Relaxed structures from a DFT study of these cases:
- MoCl5 adsorbed on a full inhibitor layer of acetylacetone (enol) (bound by Hacac + OH* → C5H7O2* + H2O; 2.0 per nm²) on amorphous TiO2 with 4.1 OH per nm²
- the reaction MoCl5 → MoCl4* + Cl* at a full inhibitor layer of acetylacetone (enol) (bound by Hacac + OH* → C5H7O2* + H2O; 2.0 per nm²) on amorphous TiO2 with 4.1 OH per nm²
- the reaction [C5H7O2]* + MoCl5 → Cl* + [C5H7O2]MoCl4* at a full inhibitor layer of acetylacetone (enol) (bound by Hacac + OH* → C5H7O2* + H2O; 2.0 per nm²) on amorphous TiO2 with 4.1 OH per nm²
- the reaction O-H* + MoCl5 → O-MoCl4* + HCl at a full inhibitor layer of acetylacetone (enol) (bound by Hacac + OH* → C5H7O2* + H2O; 2.0 per nm²) on amorphous TiO2 with 4.1 OH per nm²
- MoCl5 adsorbed on a full inhibitor layer of acetylacetone (enol) (bound by Hacac + OH* → C5H7O2* + H2O; 2.0 per nm²), less one molecule per cell, on amorphous TiO2 with 4.1 OH per nm²
- the reaction O-H* + MoCl5 → O-MoCl4* + HCl at a full inhibitor layer of acetylacetone (enol) (bound by Hacac + OH* → C5H7O2* + H2O; 2.0 per nm²), less one molecule per cell, on amorphous TiO2 with 4.1 OH per nm²
- the reaction MoCl5 → MoCl4* + Cl* at a full inhibitor layer of acetylacetone (enol) (bound by Hacac + OH* → C5H7O2* + H2O; 2.0 per nm²), less one molecule per cell, on amorphous TiO2 with 4.1 OH per nm²

They can include metastable forms and reference structures, such as a clean host or a free molecule. Learned potentials proposed many of the starting structures, and made any amorphous part.

A slab (C15H24O78Ti36), relaxed in r2SCAN+rVV10 with the first 47 atoms held:
153
Lattice="13 0 0 -6.5 11.2583 0 0 0 27.5" pbc="T T F"
O 7.145 3.862 6
O -3.152 5.491 6.403
O 4.19 3.112 6.476
O 3.922 0.177 6.751
Ti 8.773 4.061 6.781
O -2.293 8.465 6.923
O 9.6 2.466 7.042
Ti 5.65 3.967 7.069
Ti -2.344 6.75 7.476
Ti 3.905 1.723 7.724
O 5.365 5.664 7.66
Ti -2.189 10.043 7.885
O -0.652 6.258 7.987
Ti 9.406 1.253 8.396
O 8.118 4.448 8.43
O 4.618 8.38 8.356
O 4.009 11.092 8.418
O 5.609 2.754 8.466
O 7.615 0.843 8.588
O 2.293 1.978 8.579
O -0.467 9.516 8.633
O -3.709 9.711 8.83
Ti 5.281 6.845 9.042
O 4.681 0.531 9.054
O -3.212 6.684 9.059
O 7.301 7.459 9.077
O 1.489 4.777 9.332
O 6.505 10.214 9.357
Ti 4.756 9.804 9.48
Ti 6.247 1.338 9.596
Ti 8.244 5.801 9.605
Ti 0.101 5.889 9.558
Ti -5.105 9.102 9.731
O 9.809 2.031 9.945
O 3.756 6.204 9.909
Ti 1.299 1.832 10.098
Ti 0.307 9.35 10.187
O 2.165 9.78 10.227
O -0.526 1.768 10.281
O 6.402 5.481 10.282
O 0.693 7.411 10.531
Ti 2.87 4.807 10.566
O -1.097 5.112 10.661
O 4.293 3.589 10.766
O 5.373 8.192 10.752
O -0.17 11.157 10.923
O 1.778 0.325 10.963
O 6.792 2.551 11.124
Ti 10.98 1.432 11.203
O 8.887 5.036 11.157
O 1.805 3.087 11.337
O -1.384 8.999 11.256
O 4.392 10.738 11.261
Ti 5.812 4.237 11.424
O -4.411 8.843 11.46
Ti -2.457 4.973 11.823
Ti 2.688 10.111 11.962
O 10.696 3.081 12.142
O 1.931 5.516 12.098
O 8.839 0.745 12.182
O 4.64 5.569 12.268
Ti 1.509 7.302 12.294
O 3.114 8.123 12.287
Ti -2.821 8.628 12.312
Ti 5.089 7.491 12.362
O 0.94 9.346 12.418
O -2.468 6.8 12.478
Ti 2.144 0.067 12.745
Ti 7.539 1.845 12.725
Ti -0.708 10.422 12.662
O -2.666 10.637 12.77
O 6.815 6.976 12.934
O 11.847 1.199 13.147
Ti 1.848 3.393 13.203
O 5.533 9.034 13.338
O 6.225 3.926 13.356
O 6.423 0.67 13.554
O 2.176 1.649 13.566
O -5.588 10.418 13.743
O -2.173 4.813 13.766
Ti -1.483 3.039 13.877
O 0.527 6.876 13.913
O -1.122 9.063 13.919
Ti 5.347 10.794 13.935
O 0.246 3.655 13.978
H 0.316 5.935 14.03
O -3.777 8.224 14.035
Ti 7.312 8.375 13.963
O 3.478 10.36 13.951
Ti 4.686 5.035 14.083
O 8.363 2.733 14.15
O 3.185 4.059 14.234
Ti -2.936 6.501 14.371
O 4.376 6.819 14.373
O 8.545 5.653 14.939
H 7.528 0.384 15.01
Ti 7.383 4.316 14.977
O 1.456 8.932 15.243
Ti -0.326 8.196 15.316
O 10.752 2.577 15.429
O 5.833 5.107 15.593
O -1.716 6.955 15.561
O 6.7 7.976 15.589
O 8.267 0.424 15.654
Ti 2.818 9.882 15.674
O 5.371 11.058 15.745
Ti 9.045 2.144 15.96
Ti 5.066 7.203 16.092
O 4.136 8.708 16.291
H 5.611 10.288 16.284
O 7.906 3.403 16.514
O -0.866 9.644 16.524
H 2.461 3.399 16.666
O 3.469 6.002 16.701
H 1.374 4.7 17.128
O 0.337 7.303 17.075
C 2.25 4.136 17.448
C 3.431 5.054 17.538
H -0.767 2.474 17.641
O 9.724 1.595 17.666
O 2.604 10.254 17.664
H 4.419 0.259 17.785
H 6.13 0.662 17.845
C -0.757 9.851 17.784
O 5.73 6.715 17.897
C -1.127 11.229 18.229
C 0.196 7.646 18.28
C 10.718 1.238 18.392
H 2.059 3.609 18.383
C 4.442 4.829 18.489
C -1.228 2.27 18.613
C 5.543 5.669 18.615
C 3.426 10.179 18.626
H 3.491 8.065 18.727
C -0.317 8.891 18.685
H -1.684 3.203 18.949
C 4.3 11.23 18.958
H 7.492 5.026 19.066
H 4.357 3.981 19.154
H 0.038 5.731 19.179
H 1.668 6.383 19.166
H 5.33 0.058 19.313
H -0.467 1.943 19.318
C 0.62 6.645 19.317
C 3.439 8.909 19.416
C 6.616 5.383 19.617
H -0.328 9.13 19.739
H 5.08 11.043 19.683
H 2.488 8.838 19.951
H 6.906 6.303 20.127
H 4.259 8.865 20.13
H 6.32 4.625 20.339
H 0.478 7.014 20.331

A slab (C10Cl5H18MoO77Ti36, net moment 1 μB), relaxed in r2SCAN+rVV10 with the first 47 atoms held:
147
Lattice="13 0 0 -6.5 11.2583 0 0 0 30" pbc="T T F"
O 7.145 3.862 6
O -3.152 5.491 6.403
O 4.19 3.112 6.476
O 3.922 0.177 6.751
Ti 8.773 4.061 6.781
O -2.293 8.465 6.923
O 9.6 2.466 7.042
Ti 5.65 3.967 7.07
Ti -2.344 6.75 7.475
Ti 3.905 1.723 7.724
O 5.365 5.664 7.66
Ti -2.189 10.043 7.885
O -0.652 6.258 7.987
Ti 9.406 1.253 8.396
O 8.118 4.448 8.43
O 4.618 8.38 8.356
O 4.009 11.092 8.418
O 5.609 2.754 8.466
O 7.615 0.843 8.588
O 2.293 1.978 8.579
O -0.467 9.516 8.633
O -3.709 9.711 8.83
Ti 5.281 6.845 9.042
O 4.681 0.531 9.054
O -3.212 6.684 9.059
O 7.301 7.459 9.077
O 1.489 4.777 9.332
O 6.505 10.214 9.357
Ti 4.756 9.804 9.48
Ti 6.247 1.338 9.596
Ti 8.244 5.801 9.605
Ti 0.101 5.889 9.558
Ti -5.105 9.102 9.731
O 9.809 2.031 9.945
O 3.756 6.204 9.909
Ti 1.299 1.832 10.098
Ti 0.307 9.35 10.187
O 2.165 9.78 10.227
O -0.526 1.768 10.281
O 6.402 5.481 10.282
O 0.693 7.411 10.531
Ti 2.87 4.807 10.566
O -1.097 5.112 10.661
O 4.293 3.589 10.766
O 5.373 8.192 10.752
O -0.17 11.157 10.923
O 1.778 0.325 10.963
O 6.775 2.553 11.11
Ti 10.988 1.428 11.196
O 8.895 5.025 11.153
O -1.392 8.99 11.244
O 1.803 3.085 11.343
O 4.381 10.738 11.264
Ti 5.806 4.255 11.44
O -4.402 8.799 11.44
Ti -2.457 4.954 11.827
Ti 2.68 10.101 11.941
O 1.945 5.524 12.097
O 8.79 0.708 12.181
O 10.698 3.058 12.156
O 4.662 5.584 12.303
Ti 1.507 7.302 12.303
O 3.115 8.147 12.339
Ti -2.828 8.599 12.312
Ti 5.091 7.506 12.375
O 0.935 9.337 12.405
O -2.464 6.775 12.489
Ti 2.165 0.097 12.74
Ti 7.464 1.789 12.693
Ti -0.733 10.384 12.655
O -2.681 10.617 12.75
O 6.813 7.011 12.942
O 11.92 1.197 13.107
Ti 1.872 3.407 13.212
O 6.279 3.938 13.349
O 5.508 9.076 13.349
O 6.307 0.679 13.526
O 2.204 1.668 13.588
O -5.544 10.398 13.706
O -2.199 4.776 13.781
Ti -1.46 3.027 13.881
O 0.524 6.863 13.901
O -1.142 9.043 13.899
Ti 5.427 10.828 13.945
O 0.261 3.673 13.971
H 0.314 5.921 14.018
O -3.785 8.209 14.038
Ti 7.311 8.39 13.988
Ti 4.739 5.044 14.143
O 3.512 10.536 14.092
O 8.327 2.61 14.157
O 3.218 4.091 14.224
Ti -2.956 6.477 14.375
O 4.456 6.839 14.425
O 8.498 5.652 14.924
Ti 7.417 4.255 15.015
H 7.137 0.347 15.177
O 1.401 8.974 15.213
Ti -0.332 8.186 15.326
O 10.749 2.464 15.389
O -1.731 6.924 15.546
O 6.657 8.067 15.614
O 7.935 0.377 15.737
O 5.862 4.931 15.653
Ti 2.714 10.015 15.676
O 5.77 11.166 15.724
Ti 9.019 1.988 15.827
Ti 4.974 7.393 16.152
H 6.158 10.447 16.247
O 4.041 8.891 16.319
O 8.134 3.344 16.511
O -1.043 9.539 16.534
H 11 0.428 16.612
H 2.654 3.422 16.728
O 3.513 6.068 16.684
O 10.043 0.444 16.914
H 1.463 4.676 17.036
O 0.304 7.297 17.054
C 2.342 4.183 17.451
C 3.458 5.169 17.581
H -2.957 10.906 17.635
C -1.393 9.477 17.77
O 5.681 6.908 17.908
H 5.076 0.276 18.229
C -0.214 7.374 18.208
C -2.108 10.682 18.284
H 2.106 3.691 18.394
Cl 2.063 9.697 18.423
C 4.399 5.063 18.613
C -1.094 8.4 18.593
C 5.464 5.948 18.733
H -0.132 5.357 18.85
Cl 5.305 10.208 18.9
Mo 9.919 0.269 19.025
Cl 7.962 1.527 18.977
Cl 11.108 2.224 19.104
C 0.199 6.336 19.203
H 4.289 4.277 19.346
H 1.289 6.31 19.262
H -2.443 10.556 19.31
H 7.409 5.516 19.422
H -1.437 8.426 19.617
C 6.451 5.832 19.846
H -0.218 6.522 20.19
H 6.606 6.812 20.299
H 6.142 5.111 20.599
Cl 3.266 11.159 21.263

A slab (C10Cl5H18MoO77Ti36, net moment 1 μB), relaxed in r2SCAN+rVV10 with the first 47 atoms held:
147
Lattice="13 0 0 -6.5 11.2583 0 0 0 30" pbc="T T F"
O 7.145 3.862 6
O -3.152 5.491 6.403
O 4.19 3.112 6.476
O 3.922 0.177 6.751
Ti 8.773 4.061 6.781
O -2.293 8.465 6.923
O 9.6 2.466 7.042
Ti 5.65 3.967 7.07
Ti -2.344 6.75 7.475
Ti 3.905 1.723 7.724
O 5.365 5.664 7.66
Ti -2.189 10.043 7.885
O -0.652 6.258 7.987
Ti 9.406 1.253 8.396
O 8.118 4.448 8.43
O 4.618 8.38 8.356
O 4.009 11.092 8.418
O 5.609 2.754 8.466
O 7.615 0.843 8.588
O 2.293 1.978 8.579
O -0.467 9.516 8.633
O -3.709 9.711 8.83
Ti 5.281 6.845 9.042
O 4.681 0.531 9.054
O -3.212 6.684 9.059
O 7.301 7.459 9.077
O 1.489 4.777 9.332
O 6.505 10.214 9.357
Ti 4.756 9.804 9.48
Ti 6.247 1.338 9.596
Ti 8.244 5.801 9.605
Ti 0.101 5.889 9.558
Ti -5.105 9.102 9.731
O 9.809 2.031 9.945
O 3.756 6.204 9.909
Ti 1.299 1.832 10.098
Ti 0.307 9.35 10.187
O 2.165 9.78 10.227
O -0.526 1.768 10.281
O 6.402 5.481 10.282
O 0.693 7.411 10.531
Ti 2.87 4.807 10.566
O -1.097 5.112 10.661
O 4.293 3.589 10.766
O 5.373 8.192 10.752
O -0.17 11.157 10.923
O 1.778 0.325 10.963
O 6.784 2.569 11.094
O 8.913 5.021 11.149
Ti 10.99 1.424 11.194
O -1.407 8.987 11.236
O 4.373 10.743 11.249
O 1.792 3.111 11.307
Ti 5.799 4.265 11.446
O -4.398 8.794 11.441
Ti -2.447 4.943 11.841
Ti 2.681 10.107 11.932
O 1.947 5.52 12.109
O 8.783 0.698 12.202
O 10.72 3.035 12.175
O 4.665 5.617 12.301
Ti 1.507 7.317 12.312
O 3.119 8.161 12.348
Ti -2.832 8.575 12.329
Ti 5.094 7.535 12.391
O 0.931 9.336 12.4
O -2.46 6.752 12.518
Ti -0.759 10.378 12.635
Ti 2.162 0.093 12.739
Ti 7.457 1.81 12.676
O -2.698 10.598 12.75
O 6.799 7.03 12.992
O 11.968 1.162 13.163
Ti 1.872 3.466 13.172
O 6.255 3.946 13.346
O 5.523 9.107 13.383
O 6.244 0.713 13.466
O 2.274 1.71 13.46
O -2.201 4.755 13.803
O -5.536 10.43 13.788
Ti -1.462 3.009 13.905
O 0.263 3.68 13.935
O 0.542 6.893 13.917
O -1.167 9.016 13.856
H 0.297 5.959 14.027
O 8.317 2.655 14.111
Ti 4.726 5.049 14.14
O -3.805 8.163 14.055
Ti 7.293 8.383 14.075
O 3.581 10.548 14.13
Ti 5.495 10.835 14.057
O 3.195 4.119 14.242
Ti -2.949 6.452 14.42
O 4.398 6.847 14.449
H 7.112 0.385 14.837
Ti 7.396 4.222 15.044
O 8.52 5.597 14.994
O 1.395 8.987 15.217
Ti -0.352 8.24 15.336
O 10.73 2.407 15.386
O 7.85 0.381 15.485
O -1.686 6.917 15.558
O 6.565 7.961 15.644
O 5.818 4.903 15.652
Ti 2.683 10.093 15.658
Ti 8.988 1.917 15.797
O 5.786 10.849 15.967
Cl 1.165 1.72 16.125
Ti 4.859 7.383 16.179
O -1.002 9.83 16.303
H 5.24 10.091 16.312
O 3.991 8.961 16.438
O 8.039 3.225 16.525
H 1.573 4.298 16.529
H 5.189 1.027 16.639
O 3.286 6.22 16.687
O 9.62 0.399 16.931
Cl -4.226 9.973 16.851
O 0.279 7.704 17.203
C -0.488 10.439 17.303
H 10.472 0.537 17.384
C 1.771 4.654 17.541
Mo 0.654 0.147 17.639
C 5.488 0.551 17.573
C 3.111 5.298 17.551
H 1.009 5.411 17.742
O 5.556 6.689 17.864
H 6.218 1.165 18.099
C 0.737 8.478 18.103
C 0.468 9.854 18.139
H 4.591 0.46 18.195
H 1.686 3.832 18.25
Cl 11.999 1.612 18.526
C 4.111 4.926 18.459
C 5.297 5.642 18.566
H 2.574 7.654 18.741
Cl 6.075 9.708 18.71
H 7.205 4.844 18.932
H 0.865 10.44 18.955
H 3.934 4.094 19.126
C 1.592 7.87 19.17
Cl 2.055 0.821 19.304
C 6.371 5.241 19.52
H 1.163 6.926 19.506
H 1.724 8.539 20.017
H 6.743 6.117 20.052
H 6.037 4.481 20.222

A slab (C10Cl5H18MoO77Ti36, net moment 1 μB), relaxed in r2SCAN+rVV10 with the first 47 atoms held:
147
Lattice="13 0 0 -6.5 11.2583 0 0 0 30" pbc="T T F"
O 7.145 3.862 6
O -3.152 5.491 6.403
O 4.19 3.112 6.476
O 3.922 0.177 6.751
Ti 8.773 4.061 6.781
O -2.293 8.465 6.923
O 9.6 2.466 7.042
Ti 5.65 3.967 7.07
Ti -2.344 6.75 7.475
Ti 3.905 1.723 7.724
O 5.365 5.664 7.66
Ti -2.189 10.043 7.885
O -0.652 6.258 7.987
Ti 9.406 1.253 8.396
O 8.118 4.448 8.43
O 4.618 8.38 8.356
O 4.009 11.092 8.418
O 5.609 2.754 8.466
O 7.615 0.843 8.588
O 2.293 1.978 8.579
O -0.467 9.516 8.633
O -3.709 9.711 8.83
Ti 5.281 6.845 9.042
O 4.681 0.531 9.054
O -3.212 6.684 9.059
O 7.301 7.459 9.077
O 1.489 4.777 9.332
O 6.505 10.214 9.357
Ti 4.756 9.804 9.48
Ti 6.247 1.338 9.596
Ti 8.244 5.801 9.605
Ti 0.101 5.889 9.558
Ti -5.105 9.102 9.731
O 9.809 2.031 9.945
O 3.756 6.204 9.909
Ti 1.299 1.832 10.098
Ti 0.307 9.35 10.187
O 2.165 9.78 10.227
O -0.526 1.768 10.281
O 6.402 5.481 10.282
O 0.693 7.411 10.531
Ti 2.87 4.807 10.566
O -1.097 5.112 10.661
O 4.293 3.589 10.766
O 5.373 8.192 10.752
O -0.17 11.157 10.923
O 1.778 0.325 10.963
O 6.774 2.553 11.109
Ti 10.988 1.428 11.197
O 8.895 5.025 11.152
O -1.392 8.991 11.245
O 1.803 3.085 11.343
O 4.381 10.738 11.264
Ti 5.806 4.256 11.44
O -4.402 8.797 11.44
Ti -2.457 4.954 11.827
Ti 2.68 10.102 11.941
O 1.945 5.524 12.097
O 8.79 0.708 12.181
O 10.698 3.058 12.156
O 4.661 5.585 12.304
Ti 1.507 7.303 12.303
O 3.116 8.147 12.34
Ti -2.829 8.599 12.312
Ti 5.089 7.507 12.375
O 0.935 9.336 12.404
O -2.464 6.775 12.489
Ti 2.165 0.098 12.741
Ti 7.462 1.789 12.692
Ti -0.734 10.382 12.656
O -2.683 10.616 12.751
O 6.811 7.01 12.943
O 11.92 1.197 13.107
Ti 1.873 3.408 13.212
O 6.281 3.938 13.348
O 5.507 9.075 13.35
O 6.307 0.678 13.526
O 2.204 1.669 13.588
O -5.545 10.398 13.703
O -2.201 4.775 13.781
Ti -1.459 3.027 13.881
O 0.524 6.863 13.902
O -1.141 9.042 13.897
Ti 5.428 10.828 13.946
O 0.261 3.675 13.971
H 0.316 5.921 14.018
O -3.785 8.208 14.037
Ti 7.311 8.389 13.987
Ti 4.74 5.044 14.144
O 3.512 10.536 14.092
O 8.328 2.611 14.155
O 3.218 4.092 14.225
Ti -2.956 6.476 14.376
O 4.456 6.837 14.43
O 8.497 5.651 14.926
Ti 7.418 4.253 15.015
H 7.141 0.349 15.173
O 1.399 8.976 15.212
Ti -0.332 8.185 15.327
O 10.752 2.465 15.389
O -1.729 6.921 15.545
O 6.657 8.069 15.614
O 7.936 0.378 15.738
O 5.862 4.925 15.654
Ti 2.713 10.015 15.677
O 5.772 11.163 15.723
Ti 9.02 1.988 15.824
Ti 4.975 7.395 16.156
H 6.148 10.439 16.248
O 4.04 8.892 16.32
O 8.136 3.34 16.512
O -1.055 9.535 16.529
H 10.999 0.433 16.619
H 2.686 3.402 16.749
O 3.521 6.068 16.699
O 10.043 0.45 16.917
H 1.489 4.654 17.046
O 0.307 7.305 17.054
C 2.37 4.168 17.465
C 3.482 5.159 17.588
H -3.007 10.855 17.612
C -1.401 9.479 17.766
O 5.696 6.91 17.907
H 5.004 0.285 18.192
C -0.191 7.395 18.216
C -2.15 10.67 18.263
H 2.137 3.683 18.412
Cl 2.079 9.688 18.421
C 4.438 5.047 18.606
C -1.076 8.418 18.6
C 5.496 5.94 18.724
H -0.089 5.389 18.885
Cl 5.321 10.242 18.904
Mo 9.906 0.277 19.028
Cl 7.957 1.542 19.002
Cl 11.107 2.222 19.127
H 1.341 6.35 19.246
C 0.249 6.374 19.216
H 4.342 4.252 19.331
H -2.481 10.55 19.292
H 7.467 5.593 19.391
H -1.41 8.45 19.627
C 6.492 5.826 19.829
H -0.141 6.574 20.211
H 6.586 6.789 20.332
H 6.228 5.052 20.545
Cl 3.226 11.111 21.254

A slab (C10Cl5H18MoO77Ti36, net moment 1 μB), relaxed in r2SCAN+rVV10 with the first 47 atoms held:
147
Lattice="13 0 0 -6.5 11.2583 0 0 0 30" pbc="T T F"
O 7.145 3.862 6
O -3.152 5.491 6.403
O 4.19 3.112 6.476
O 3.922 0.177 6.751
Ti 8.773 4.061 6.781
O -2.293 8.465 6.923
O 9.6 2.466 7.042
Ti 5.65 3.967 7.07
Ti -2.344 6.75 7.475
Ti 3.905 1.723 7.724
O 5.365 5.664 7.66
Ti -2.189 10.043 7.885
O -0.652 6.258 7.987
Ti 9.406 1.253 8.396
O 8.118 4.448 8.43
O 4.618 8.38 8.356
O 4.009 11.092 8.418
O 5.609 2.754 8.466
O 7.615 0.843 8.588
O 2.293 1.978 8.579
O -0.467 9.516 8.633
O -3.709 9.711 8.83
Ti 5.281 6.845 9.042
O 4.681 0.531 9.054
O -3.212 6.684 9.059
O 7.301 7.459 9.077
O 1.489 4.777 9.332
O 6.505 10.214 9.357
Ti 4.756 9.804 9.48
Ti 6.247 1.338 9.596
Ti 8.244 5.801 9.605
Ti 0.101 5.889 9.558
Ti -5.105 9.102 9.731
O 9.809 2.031 9.945
O 3.756 6.204 9.909
Ti 1.299 1.832 10.098
Ti 0.307 9.35 10.187
O 2.165 9.78 10.227
O -0.526 1.768 10.281
O 6.402 5.481 10.282
O 0.693 7.411 10.531
Ti 2.87 4.807 10.566
O -1.097 5.112 10.661
O 4.293 3.589 10.766
O 5.373 8.192 10.752
O -0.17 11.157 10.923
O 1.778 0.325 10.963
O 6.784 2.541 11.115
Ti 10.98 1.45 11.204
O 8.89 5.041 11.159
O -1.409 9.016 11.249
O 1.814 3.088 11.328
O 4.391 10.758 11.273
Ti 5.831 4.222 11.417
O -4.424 8.868 11.47
Ti -2.456 4.989 11.828
Ti 2.642 10.178 11.95
O 1.957 5.511 12.112
O 8.775 0.779 12.177
O 10.707 3.095 12.151
O 4.694 5.542 12.306
Ti 1.53 7.31 12.296
O 3.122 8.122 12.296
Ti -2.829 8.643 12.327
Ti 5.075 7.478 12.354
O 0.933 9.348 12.411
O -2.462 6.813 12.49
Ti 2.116 0.051 12.744
Ti -0.721 10.425 12.658
Ti 7.461 1.872 12.78
O -2.699 10.645 12.777
O 6.801 6.975 12.966
O 11.862 1.221 13.149
Ti 1.892 3.401 13.188
O 6.369 3.872 13.337
O 5.492 9.005 13.357
O 6.3 0.734 13.5
O 2.152 1.637 13.539
O -2.175 4.814 13.77
O -5.658 10.433 13.79
Ti -1.426 3.082 13.87
O -1.156 9.064 13.888
O 3.436 10.388 13.858
Ti 5.378 10.793 13.874
O 0.29 3.699 13.95
O 0.646 6.965 13.976
Ti 7.263 8.345 14.03
Ti 4.754 5.01 14.122
O -3.813 8.225 14.056
O 3.269 4.003 14.203
H 0.488 6.026 14.167
O 8.394 2.569 14.312
Ti -2.916 6.527 14.381
O 4.381 6.765 14.441
O 8.548 5.656 14.909
Ti 7.46 4.276 15.028
Ti -0.324 8.276 15.341
O 1.36 9.233 15.298
O 10.877 2.628 15.474
O -1.657 6.939 15.531
O 5.897 4.978 15.622
O 6.586 7.955 15.628
Ti 2.939 9.911 15.561
O 5.055 10.958 15.685
Ti 9.207 2.211 15.999
Ti 4.957 7.196 16.201
O 8.732 0.355 16.353
O 3.884 8.621 16.447
H 5.646 10.659 16.404
O 8.153 3.485 16.601
O -1.127 9.514 16.582
H 2.615 3.189 16.668
O 3.533 5.81 16.709
H 8.045 0.243 17.039
O 0.497 7.428 17.007
H 1.495 4.426 17.211
C 2.409 3.895 17.48
C 3.55 4.857 17.555
H 4.696 0.418 17.845
O 5.698 6.672 17.918
C -1.019 9.702 17.854
O 10.067 2.128 18.007
Cl 6.926 10.189 18.127
C 0.58 7.868 18.192
H -2.959 10.422 18.269
H 2.274 3.334 18.403
C -1.925 10.749 18.41
C 4.577 4.685 18.491
C 5.61 5.604 18.632
C -0.15 8.981 18.655
H 2.518 7.261 18.757
H 6.354 11.023 18.97
H 7.613 5.156 19.082
H 1.268 6.073 19.099
C 1.495 7.139 19.122
Cl 7.429 1.159 19.194
H 4.548 3.832 19.154
Cl 3.332 10.307 19.262
Mo 9.774 1.346 19.479
H -1.74 10.933 19.465
C 6.699 5.407 19.63
H -0.067 9.253 19.697
H 1.432 7.513 20.141
H 6.887 6.339 20.164
Cl 11.983 1.183 20.303
H 6.483 4.6 20.326
Cl 9.347 2.777 21.212

A slab (C10Cl4H17MoO77Ti36, net moment 1 μB), relaxed in r2SCAN+rVV10 with the first 47 atoms held:
145
Lattice="13 0 0 -6.5 11.2583 0 0 0 30" pbc="T T F"
O 7.145 3.862 6
O -3.152 5.491 6.403
O 4.19 3.112 6.476
O 3.922 0.177 6.751
Ti 8.773 4.061 6.781
O -2.293 8.465 6.923
O 9.6 2.466 7.042
Ti 5.65 3.967 7.07
Ti -2.344 6.75 7.475
Ti 3.905 1.723 7.724
O 5.365 5.664 7.66
Ti -2.189 10.043 7.885
O -0.652 6.258 7.987
Ti 9.406 1.253 8.396
O 8.118 4.448 8.43
O 4.618 8.38 8.356
O 4.009 11.092 8.418
O 5.609 2.754 8.466
O 7.615 0.843 8.588
O 2.293 1.978 8.579
O -0.467 9.516 8.633
O -3.709 9.711 8.83
Ti 5.281 6.845 9.042
O 4.681 0.531 9.054
O -3.212 6.684 9.059
O 7.301 7.459 9.077
O 1.489 4.777 9.332
O 6.505 10.214 9.357
Ti 4.756 9.804 9.48
Ti 6.247 1.338 9.596
Ti 8.244 5.801 9.605
Ti 0.101 5.889 9.558
Ti -5.105 9.102 9.731
O 9.809 2.031 9.945
O 3.756 6.204 9.909
Ti 1.299 1.832 10.098
Ti 0.307 9.35 10.187
O 2.165 9.78 10.227
O -0.526 1.768 10.281
O 6.402 5.481 10.282
O 0.693 7.411 10.531
Ti 2.87 4.807 10.566
O -1.097 5.112 10.661
O 4.293 3.589 10.766
O 5.373 8.192 10.752
O -0.17 11.157 10.923
O 1.778 0.325 10.963
O 6.788 2.542 11.13
Ti 10.978 1.443 11.205
O 8.889 5.038 11.158
O -1.397 9.013 11.249
O 1.813 3.087 11.327
O 4.397 10.748 11.263
Ti 5.817 4.233 11.424
O -4.424 8.88 11.475
Ti -2.456 4.989 11.826
Ti 2.676 10.121 11.953
O 10.718 3.095 12.145
O 1.935 5.508 12.104
O 8.83 0.762 12.178
O 4.652 5.552 12.275
Ti 1.516 7.3 12.294
O 3.116 8.113 12.272
Ti -2.822 8.649 12.319
Ti 5.087 7.476 12.359
O 0.938 9.346 12.41
O -2.468 6.818 12.478
Ti 2.118 0.047 12.745
Ti 7.525 1.844 12.739
Ti -0.708 10.425 12.669
O -2.681 10.658 12.774
O 6.812 6.97 12.946
O 11.82 1.203 13.173
Ti 1.862 3.394 13.188
O 5.525 9.019 13.333
O 6.273 3.923 13.357
O 2.145 1.636 13.539
O 6.421 0.677 13.565
O -2.178 4.826 13.768
O -5.647 10.445 13.804
Ti -1.459 3.075 13.882
O 0.586 6.921 13.946
O -1.142 9.069 13.895
O 3.457 10.317 13.868
Ti 5.344 10.783 13.91
O 0.259 3.68 13.959
O -3.791 8.245 14.045
Ti 7.288 8.361 13.996
Ti 4.701 5.028 14.097
H 0.398 5.982 14.102
O 8.405 2.722 14.177
O 3.217 4.017 14.207
Ti -2.919 6.536 14.373
O 4.378 6.797 14.374
O 8.545 5.694 14.918
Ti 7.408 4.347 14.983
H 7.583 0.341 15.325
Ti -0.317 8.246 15.338
O 1.402 9.106 15.254
O 10.823 2.658 15.487
O 5.862 5.094 15.605
O -1.686 6.96 15.551
O 6.65 7.964 15.605
Ti 2.909 9.885 15.606
O 5.016 11.019 15.729
O 8.442 0.453 15.77
Ti 9.118 2.231 15.907
Ti 5.027 7.166 16.14
O 4.005 8.613 16.319
H 5.512 10.585 16.441
O 8.016 3.47 16.524
O 3.507 5.856 16.645
O -1.051 9.554 16.566
H 2.59 3.229 16.696
H 1.433 4.503 17.041
O 0.414 7.373 17.032
C 2.313 3.992 17.432
C 3.449 4.959 17.54
O 9.781 1.669 17.818
C -1.297 9.516 17.832
H -3.074 10.669 17.825
O 5.654 6.723 17.93
H 4.895 0.334 18.107
C 0.07 7.524 18.241
Cl 2.352 10.099 18.25
C -2.113 10.655 18.346
H 2.088 3.499 18.376
C 4.394 4.841 18.572
C 5.441 5.74 18.731
C -0.822 8.524 18.672
Cl 5.51 10.512 18.86
Mo 10.193 0.651 19.121
H 0.325 5.582 19.054
H 1.77 6.588 19.09
C 0.688 6.596 19.237
H 4.275 4.051 19.3
H -2.278 10.592 19.418
H 7.394 5.421 19.462
H -1.053 8.588 19.724
C 6.401 5.627 19.867
Cl 11.568 2.084 20.303
H 0.457 6.878 20.262
H 6.46 6.584 20.388
H 6.126 4.839 20.565
Cl 8.721 0.676 20.861
